Relaxed surfaces of Ac4As3 (Pm-3m)

Miller indices refer to the conventional cell with roughly a = 6.3 Å. A slab's termination, or an adsorbate's site, needn't be the most stable one. Unless it was free, the lattice is the bulk crystal's, which may come from another functional.

A (100) slab (8 Ac and 6 As atoms), relaxed in r2SCAN+rVV10 with the first 7 atoms held:
14
Lattice="6.3347 0 0 0 6.3347 0 0 0 25.302" pbc="T T F"
Ac 0 0 11.067
As 3.167 0 11.067
As 0 3.167 11.067
Ac 3.167 3.167 11.067
Ac 3.167 0 14.235
Ac 0 3.167 14.235
As 3.167 3.167 14.235
As 3.167 3.167 7.794
Ac 3.167 0 8.059
Ac 0 3.167 8.059
Ac 0 0 17.301
Ac 3.167 3.167 17.331
As 3.167 0 17.379
As 0 3.167 17.379

A (310) slab (24 Ac and 18 As atoms), relaxed in r2SCAN+rVV10 with the first 14 atoms held:
42
Lattice="6.3347 0 0 0 20.032 0 0 0 26.8176" pbc="T T F"
Ac 0 9.014 11.906
As 3.167 9.014 11.906
Ac 0 19.03 11.906
As 3.167 19.03 11.906
As 0 6.01 12.908
Ac 3.167 6.01 12.908
Ac 3.167 16.026 12.908
Ac 0 3.005 13.91
As 3.167 3.005 13.91
Ac 0 13.021 13.91
As 3.167 13.021 13.91
As 0 0 14.911
Ac 3.167 0 14.911
Ac 3.167 10.016 14.911
As 3.167 0.936 7.917
As 3.167 10.78 7.851
Ac 0 0.846 8.009
Ac 0 10.746 8.075
As 0 18.028 8.903
Ac 3.167 18.042 8.976
Ac 3.167 8.01 9.061
As 3.167 5.03 9.854
Ac 0 5.107 10.028
Ac 0 15.115 10.05
As 3.167 15.084 9.961
Ac 3.167 2.034 10.795
As 0 12.028 10.822
Ac 3.167 12.048 10.798
Ac 0 6.925 15.986
As 3.167 6.993 16.005
Ac 0 17.047 16.023
As 3.167 17.016 16.01
Ac 3.167 3.935 16.746
Ac 3.167 13.951 16.825
As 0 14.016 16.913
Ac 0 1.013 17.733
Ac 0 10.988 17.774
As 3.167 11.011 17.914
As 3.167 1.108 18.009
Ac 3.167 18.292 18.709
Ac 3.167 8.163 18.829
As 0 8.077 18.851
